Computed properties of BaFeS2O8 (P-3m1)

BaFeS2O8 was built from BaMnS2O8 (P321; itself a constructed crystal) by replacing Mn by Fe.

PBEsol: plane-wave DFT (our DFT code), gave the structure
SevenNet-0: machine-learned potential, relaxed for itself
r2SCAN: meta-GGA DFT (Quantum ESPRESSO), at the PBEsol geometry

Computing times, on virtual CPUs of a shared Intel Xeon server
Method | k-points | One run
PBEsol (our DFT code) | 7×7×4 | 5.4 min on 1 CPU
r2SCAN (Quantum ESPRESSO) | 7×7×4 | not given
CAM-B3LYP (VASP) | 4×4×2 | not given
HSE06 (our DFT code) | 7×7×4 | 4.6 min on 8 CPUs
HSE06 (VASP) | 6×6×4 | not given
SevenNet-0 | n/a | under 1 s on 1 CPU
PBEsol+DMFT (w2dynamics) | 8×8×4 | not given
One run is the wall time to compute the 12-atom cell from scratch, at fixed geometry with those k-points, plus any analysis of its bands, orbitals and charges, which differs between methods. HSE06 (VASP) takes its exact exchange from every second k-point along each axis. DMFT's k-points and times are for primitive cells, which can have fewer atoms, and one run covers its bands and all the iterations of its loop.

A machine-learned potential finds that this structure, once disturbed, distorts and gains at least 7 meV per atom. The formation energy's elemental references include the S8 molecule. Bulk BaFeS2O8 was computed with parallel spins. At its relaxed geometry under PBEsol, the lower of two antiparallel starts ends within 15 meV per magnetic atom, so the true order is left open.

The crystal is trigonal (P-3m1). Its primitive cell in extended XYZ format, in Å:
12
Lattice="5.1837 0 0 -2.5918 4.4892 0 0 0 7.3351" pbc="T T T"
O 0 2.993 0.376
O 2.592 1.496 6.959
O -1.222 3.699 2.327
O 0 1.581 2.327
O 1.222 3.699 2.327
O 3.814 0.791 5.008
O 1.369 0.791 5.008
O 2.592 2.908 5.008
S 0 2.993 1.863
S 2.592 1.496 5.472
Fe 0 0 3.668
Ba 0 0 0

At 0 K, PBEsol finds it unstable, with imaginary vibration at the zone centre (down to 68i cm⁻¹).

Property | Method and value
Band gap (eV) | PBEsol gives 0.00, r2SCAN gives 0.76
Formation energy (eV/atom) | PBEsol gives −1.795
Spin moment per atom (μB) | PBEsol gives 0.33, r2SCAN gives 0.33
Volume per atom (Å³) | PBEsol gives 14.22, SevenNet-0 gives 15.06
Bulk modulus (GPa) | SevenNet-0 gives 63
Highest TO phonon at Γ (cm⁻¹) | PBEsol gives 1154, SevenNet-0 gives 1077

It has no band gap in PBEsol. Dynamical mean-field theory (PBEsol+DMFT in w2dynamics; U = 7.2 eV and J = 0.82 eV on Fe d; a static U of 8 eV on O p and 3 eV on S p) describes the paramagnet at 600 K. Such results depend on U and J, and a gap is typically 0.6 eV off. The paramagnet is an insulator, whose states are 94% Fe d just below the gap and 95% just above. It has a gap of about 4.7 eV and unscreened d moments of up to 3.9 μB.